Relaxed structures from a DFT study of the aqueous equilibrium [Mn(OH)3(H2O)2]⁻ ⇌ [Mn(OH)4]²⁻ + H2O + H⁺

They can include metastable forms and fragments. Learned potentials proposed many of the starting structures.

A dissolved species (4 H, 1 Mn and 4 O atoms, charge -2, sextet), relaxed in B3LYP-D4 in a continuum of water:
9
pbc="F F F"
Mn 0.005 0.006 0.009
O -1.993 -0.4 0.349
O 0.276 1.596 -1.284
O 0.733 0.341 1.915
O 1.001 -1.528 -0.958
H -2.454 -0.77 -0.417
H 1.616 0.735 1.944
H -0.343 2.327 -1.15
H 1.159 -2.308 -0.408

A dissolved species (4 H, 1 Mn and 4 O atoms, charge -2, sextet), relaxed in B3LYP-D4 in a continuum of water:
9
pbc="F F F"
Mn -0.013 -0.148 0.078
O 0.227 1.472 -1.185
O 1.752 -0.832 0.911
O -0.7 -1.821 -0.929
O -1.314 0.483 1.557
H -1.631 1.389 1.431
H 0.917 1.362 -1.854
H 2.089 -0.278 1.629
H -1.327 -1.626 -1.639

A dissolved species (4 H, 1 Mn and 4 O atoms, charge -2, sextet), relaxed in B3LYP-D4 in a continuum of water:
9
pbc="F F F"
Mn 0.02 0.043 0.231
O 0.147 1.557 -1.175
O 1.772 -0.28 1.278
O -0.484 -1.735 -0.702
O -1.337 0.671 1.657
H -2.145 1.054 1.288
H 0.655 1.317 -1.962
H 2.303 -1.014 0.937
H -0.93 -1.612 -1.551

A dissolved species (4 H, 1 Mn and 4 O atoms, charge -2, sextet), relaxed in B3LYP-D4 in a continuum of water:
9
pbc="F F F"
Mn -0.007 0.01 -0.003
O 0.245 -0.677 -1.94
O 1.666 1.183 0.307
O -1.782 1.048 0.222
O -0.192 -1.522 1.373
H -0.571 -1 -2.347
H 1.947 1.237 1.231
H -1.748 1.963 -0.091
H 0.442 -2.242 1.249

A dissolved species (4 H, 1 Mn and 4 O atoms, charge -2, sextet), relaxed in B3LYP-D4 in a continuum of water:
9
pbc="F F F"
Mn 0.007 0.147 0.068
O -1.158 1.851 -0.029
O 1.866 0.878 -0.468
O -0.071 -0.625 1.986
O -0.611 -1.386 -1.177
H -0.486 -1.206 -2.119
H -2.076 1.727 0.25
H 2.559 0.205 -0.529
H -0.031 -1.592 2.018

A dissolved species (4 H, 1 Mn and 4 O atoms, charge -2, sextet), relaxed in B3LYP-D4 in a continuum of water:
9
pbc="F F F"
Mn -0.119 -0.092 0.022
O 0.109 1.958 -0.155
O 0.974 -0.875 1.591
O -2.126 -0.446 0.38
O 0.484 -1.075 -1.697
H 0.91 2.222 -0.629
H 1.126 -0.255 2.318
H -2.721 0.039 -0.209
H 1.362 -1.474 -1.621

A dissolved species (4 H, 1 Mn and 4 O atoms, charge -2, sextet), relaxed in B3LYP-D4 in a continuum of water:
9
pbc="F F F"
Mn 0.001 -0.003 0.002
O 1.475 0.178 1.442
O 0.006 -1.844 -0.937
O 0.244 1.291 -1.594
O -1.718 0.378 1.086
H -2.506 0.52 0.544
H -0.244 -2.586 -0.37
H 0.399 2.211 -1.339
H 2.344 -0.144 1.167

A dissolved species (4 H, 1 Mn and 4 O atoms, charge -2, sextet), relaxed in B3LYP-D4 in a continuum of water:
9
pbc="F F F"
Mn 0.158 0.03 0.044
O -0.151 -0.055 2.087
O -1.292 -1.006 -1.01
O 2.049 -0.782 -0.152
O 0.152 1.956 -0.711
H -0.949 0.4 2.39
H -0.721 2.263 -0.992
H -1.562 -1.837 -0.593
H 2.314 -0.969 -1.063

A dissolved species (4 H, 1 Mn and 4 O atoms, charge -2, sextet), relaxed in B3LYP-D4 in a continuum of water:
9
pbc="F F F"
Mn -0.165 0.136 -0.001
O 0.638 -0.164 -1.885
O 0.161 2.047 0.72
O 0.614 -1.211 1.362
O -2.215 -0.042 -0.18
H 1.088 2.326 0.71
H 1.605 -0.171 -1.907
H -2.571 -0.854 0.207
H 0.846 -2.067 0.976

A dissolved species (4 H, 1 Mn and 4 O atoms, charge -2, sextet), relaxed in B3LYP-D4 in a continuum of water:
9
pbc="F F F"
Mn -0.136 -0.009 -0.089
O 1.833 -0.619 0.091
O -0.93 -0.494 -1.936
O -0.323 2.047 0.01
O -1.219 -0.987 1.377
H 2.474 0.02 -0.251
H -0.541 -1.287 -2.331
H -0.407 2.395 0.909
H -0.751 -1.067 2.22

A dissolved species (4 H, 1 Mn and 4 O atoms, charge -2, sextet), relaxed in B3LYP-D4 in a continuum of water:
9
pbc="F F F"
Mn 0 -0.003 -0.022
O -1.498 1.359 0.413
O -0.191 -0.803 -1.923
O 1.799 1.011 0.042
O -0.145 -1.553 1.336
H -2.375 0.963 0.514
H -0.256 -0.14 -2.624
H 2.052 1.318 0.924
H 0.613 -2.153 1.34

A dissolved species with 12 outer waters (28 H, 1 Mn and 16 O atoms, charge -2, sextet), relaxed in B3LYP-D4 in a continuum of water:
45
pbc="F F F"
Mn -0.255 0.407 -0.271
O -1.239 1.673 -1.565
O 1.635 1.005 0.289
O -0.153 -1.497 -1.077
O -1.5 0.55 1.395
H -2.342 0.932 1.097
H -1.227 1.434 -2.51
H 2.35 0.484 -0.122
H 0.619 -1.986 -0.738
O -0.176 -1.61 -3.661
H -0.162 -1.591 -2.64
H -0.754 -2.35 -3.897
O -0.427 4.15 -0.989
H 0.44 4.004 -0.551
H -0.73 3.23 -1.244
O 1.066 -2.165 2.647
H 0.084 -2.116 2.523
H 1.351 -1.222 2.772
O -1.657 -1.941 2.261
H -1.655 -0.981 1.953
H -1.864 -2.44 1.44
O 2.025 3.573 0.285
H 1.924 2.56 0.265
H 2.771 3.766 -0.301
O 3.665 -0.811 -0.796
H 3.172 -1.567 -0.393
H 4.475 -0.735 -0.272
O 2.09 -2.792 0.247
H 2.365 -3.721 0.249
H 1.731 -2.608 1.161
O -0.615 1.612 3.593
H -1.062 1.152 4.319
H -1.012 1.215 2.743
O -3.616 1.806 -0.449
H -3.774 2.745 -0.279
H -2.725 1.775 -0.927
O -1.168 0.818 -4.379
H -2.092 0.697 -4.643
H -0.846 -0.095 -4.156
O 1.829 0.46 2.872
H 1.784 0.68 1.889
H 1.021 0.884 3.241
O -2.13 -3.014 -0.292
H -1.856 -3.928 -0.458
H -1.362 -2.441 -0.631

A dissolved species with 12 outer waters (28 H, 1 Mn and 16 O atoms, charge -2, sextet), relaxed in B3LYP-D4 in a continuum of water:
45
pbc="F F F"
Mn 0.294 0.446 0.007
O 0.187 1.782 -1.555
O 2.141 0.395 0.925
O 0.075 -1.505 -0.693
O -1.164 0.948 1.393
H -1.939 1.369 0.995
H -0.482 1.485 -2.202
H 2.834 0.964 0.565
H 0.782 -2.038 -0.292
O 2.556 1.87 -2.621
H 2.567 2.606 -3.251
H 1.616 1.865 -2.231
O 0.688 -2.148 3.353
H 0.837 -2.651 4.168
H 1.088 -1.247 3.517
O -0.427 2.042 3.641
H -1.08 1.773 4.303
H -0.763 1.654 2.765
O 2.583 -0.611 -3.892
H 2.593 0.276 -3.464
H 1.686 -0.965 -3.701
O 0.025 -1.535 -3.255
H 0.065 -1.589 -2.23
H -0.239 -2.414 -3.562
O 1.762 0.312 3.534
H 1.015 0.938 3.678
H 1.965 0.397 2.551
O -0.431 4.116 -0.508
H -0.205 3.233 -0.941
H -0.16 4.785 -1.153
O -3.521 -0.143 -1.147
H -3.132 -0.934 -0.683
H -4.393 -0.434 -1.452
O -1.839 0.525 -3.281
H -2.448 0.283 -2.546
H -1.225 -0.242 -3.353
O -1.914 -1.264 2.671
H -1.656 -0.41 2.211
H -1.057 -1.647 2.955
O -2.324 -2.245 0.084
H -2.289 -2.007 1.039
H -1.39 -2.024 -0.229
O 2.428 -2.286 1.064
H 1.865 -2.432 1.85
H 2.426 -1.293 0.973

A dissolved species with 12 outer waters (28 H, 1 Mn and 16 O atoms, charge -2, sextet), relaxed in B3LYP-D4 in a continuum of water:
45
pbc="F F F"
Mn -0.159 -0.29 -0.685
O -0.084 0.659 -2.538
O 1.69 -0.814 0.026
O -1.345 -1.932 -1.182
O -1.013 0.979 0.685
H -1.933 1.202 0.459
H 0.74 1.107 -2.776
H 2.078 -1.591 -0.415
H -1.378 -1.951 -2.155
O 3.476 1.411 2.874
H 2.713 1.917 3.228
H 3.369 1.485 1.893
O -0.967 -1.269 -4.115
H -1.772 -0.923 -4.527
H -0.602 -0.501 -3.576
O 0.622 3.057 0.777
H -0.043 2.302 0.71
H 0.783 3.132 1.738
O -0.369 0.431 3.182
H 0.408 -0.164 3.049
H -0.684 0.625 2.244
O -3.727 1.405 -0.472
H -3.235 1.644 -1.292
H -3.786 0.42 -0.486
O 2.501 -3.37 -1.213
H 1.604 -3.688 -0.931
H 3.121 -3.821 -0.621
O 2.907 1.553 0.154
H 2.122 2.132 0.296
H 2.513 0.637 0.051
O -0.023 -4.042 -0.427
H -0.572 -3.242 -0.734
H -0.417 -4.81 -0.866
O -3.766 -1.368 -0.379
H -4.379 -1.798 -0.993
H -2.838 -1.619 -0.708
O 1.948 -1.022 2.64
H 1.85 -0.989 1.636
H 2.555 -0.276 2.833
O -2.229 2.148 -2.691
H -2.641 1.934 -3.54
H -1.378 1.597 -2.662
O 1.064 2.677 3.585
H 0.803 3.155 4.386
H 0.475 1.871 3.537

A dissolved species with 12 outer waters (28 H, 1 Mn and 16 O atoms, charge -2, sextet), relaxed in B3LYP-D4 in a continuum of water:
45
pbc="F F F"
Mn -0.278 0.273 -0.471
O -1.145 1.266 -2.069
O 1.785 0.367 -0.54
O -0.887 -1.695 -0.557
O -0.814 1.256 1.278
H -1.704 1.635 1.228
H -0.733 2.135 -2.232
H 2.194 -0.189 -1.217
H -1.77 -1.766 -0.959
O 2.71 -3.675 4.597
H 2.493 -3.376 3.676
H 3.206 -4.498 4.478
O -0.731 -0.331 3.365
H -0.789 0.303 2.577
H -1.547 -0.187 3.865
O -0.627 -2.682 1.87
H -0.772 -2.329 0.936
H -0.733 -1.891 2.448
O 2.155 2.996 -0.53
H 2.089 1.998 -0.608
H 1.751 3.169 0.353
O 2.1 -2.817 2.08
H 2.356 -1.865 2.009
H 1.112 -2.813 1.986
O -3.37 -1.463 -2.341
H -3.594 -0.584 -1.959
H -2.69 -1.238 -3.012
O 0.499 -2.339 -2.78
H 0.014 -1.741 -3.384
H 0.036 -2.169 -1.91
O -1.271 -0.478 -3.983
H -1.189 0.278 -3.304
H -1.443 -0.06 -4.838
O 2.697 -0.131 1.851
H 3.643 0.074 1.857
H 2.386 0.067 0.906
O 0.83 3.197 1.91
H 0.189 2.444 1.692
H 1.389 2.852 2.622
O -3.659 1.166 -1.365
H -2.698 1.304 -1.656
H -4.191 1.695 -1.977
O 0.281 3.805 -2.334
H -0.25 4.486 -1.896
H 0.969 3.55 -1.663

A dissolved species with 12 outer waters (30 H, 1 Mn and 17 O atoms, charge -2, sextet), relaxed in B3LYP-D4 in a continuum of water:
48
pbc="F F F"
Mn 0.107 -0.159 0.54
O 0.557 1.454 -0.689
O 1.467 -0.2 2.092
O 0.299 -1.948 -0.49
O -1.773 0.031 1.391
H -2.471 0.078 0.719
H 0.756 1.176 -1.599
H 1.289 -0.953 2.684
H -0.305 -1.956 -1.25
O 0.474 -2.609 3.542
H -0.43 -2.214 3.568
H 0.482 -3.129 2.704
O 3.655 0.152 0.633
H 2.886 -0.062 1.243
H 3.5 1.094 0.419
O -2.638 -1.223 -5.25
H -2.628 -0.358 -5.684
H -2.17 -1.076 -4.389
O -1.486 2.521 2.327
H -0.517 2.546 2.505
H -1.641 1.579 2.023
O 1.294 2.358 2.78
H 1.749 2.711 1.987
H 1.352 1.365 2.635
O -1.359 -0.891 -2.852
H -1.87 -0.243 -2.312
H -0.473 -0.489 -2.996
O 2.692 -1.406 -1.511
H 3.091 -0.837 -0.81
H 1.809 -1.684 -1.118
O -2.979 0.814 -1.347
H -2.538 1.653 -1.046
H -3.753 1.099 -1.855
O 1.224 0.122 -3.208
H 1.868 -0.422 -2.681
H 1.63 0.261 -4.076
O -2.05 -1.438 3.514
H -2.01 -0.886 2.661
H -2.73 -2.109 3.353
O -1.558 2.978 -0.484
H -0.715 2.437 -0.627
H -1.636 2.981 0.495
O 2.557 2.764 0.275
H 2.738 3.547 -0.265
H 1.765 2.289 -0.166
O 0.471 -3.982 1.118
H -0.335 -4.513 1.046
H 0.353 -3.225 0.451

A dissolved species with 12 outer waters (30 H, 1 Mn and 17 O atoms, charge -2, sextet), relaxed in B3LYP-D4 in a continuum of water:
48
pbc="F F F"
Mn -0.182 -0.427 -0.385
O -0.418 0.826 -1.991
O 1.78 -0.488 0.272
O -0.658 -2.413 -0.775
O -1.427 0.388 1.063
H -1.937 1.114 0.67
H -0.289 0.4 -2.858
H 1.823 -0.93 1.138
H -1.556 -2.543 -1.113
O -0.731 -3.161 1.793
H -1.501 -2.629 2.101
H -0.685 -2.946 0.814
O 1.103 2.933 -1.496
H 1.748 2.613 -0.823
H 0.559 2.119 -1.732
O 3.27 -1.607 -1.552
H 3.85 -2.253 -1.123
H 2.725 -1.196 -0.8
O -2.496 2.281 -1.21
H -2.026 3.08 -0.883
H -1.759 1.708 -1.581
O -0.845 4.385 -0.324
H -0.94 5.208 -0.826
H -0.074 3.912 -0.745
O 0.091 0.825 3.142
H -0.531 0.732 2.348
H -0.489 0.924 3.91
O 1.893 -2.728 5.407
H 1.637 -2.351 4.527
H 1.063 -3.05 5.787
O 1.054 -2.75 -2.794
H 0.391 -2.679 -2.042
H 1.89 -2.403 -2.402
O 0.149 -0.749 -4.415
H 0.922 -0.37 -4.859
H 0.514 -1.489 -3.859
O 1.263 -1.672 2.967
H 0.84 -0.787 3.094
H 0.559 -2.229 2.545
O 2.808 1.894 0.44
H 3.725 1.821 0.138
H 2.438 0.947 0.401
O -4.265 2.963 -3.16
H -3.596 2.724 -2.466
H -3.738 3.177 -3.945
O -2.811 -1.384 2.398
H -2.819 -1.083 3.318
H -2.323 -0.657 1.886

A dissolved species with 12 outer waters (30 H, 1 Mn and 17 O atoms, charge -2, sextet), relaxed in B3LYP-D4 in a continuum of water:
48
pbc="F F F"
Mn -0.765 0.468 -0.299
O -1.783 1.547 -1.745
O 1.165 1.091 -0.033
O -0.86 -1.499 -0.961
O -1.951 0.753 1.38
H -2.46 1.569 1.245
H -1.215 2.035 -2.371
H 1.42 1.319 0.879
H -1.543 -1.534 -1.652
O -1.46 -2.904 1.184
H -2.224 -2.41 1.562
H -1.25 -2.399 0.336
O -2.947 -0.486 -2.973
H -2.532 0.32 -2.527
H -3.856 -0.512 -2.642
O 2.882 -0.813 -0.58
H 2.355 -1.575 -0.926
H 2.197 -0.09 -0.389
O -3.483 -1.222 2.107
H -2.92 -0.419 1.836
H -3.532 -1.18 3.074
O 0.462 -2.22 2.917
H -0.232 -2.52 2.26
H 0.477 -2.9 3.607
O 2.983 -1.253 2.173
H 3.001 -1.171 1.19
H 2.112 -1.661 2.379
O -3.21 3.126 -0.186
H -4.138 2.952 -0.398
H -2.684 2.546 -0.824
O -0.438 0.394 3.53
H -1.025 0.589 2.739
H -0.166 -0.541 3.404
O 2.203 2.549 -1.955
H 1.803 2.04 -1.18
H 2.847 1.914 -2.336
O 0.06 2.903 -3.573
H -0.103 3.857 -3.605
H 0.872 2.801 -3.005
O 1.282 -2.827 -1.565
H 0.415 -2.337 -1.349
H 1.274 -3.616 -1.003
O 3.978 0.464 -2.73
H 3.679 0.002 -3.527
H 3.621 -0.074 -1.975
O 2.055 1.348 2.793
H 2.483 0.481 2.614
H 1.151 1.093 3.1
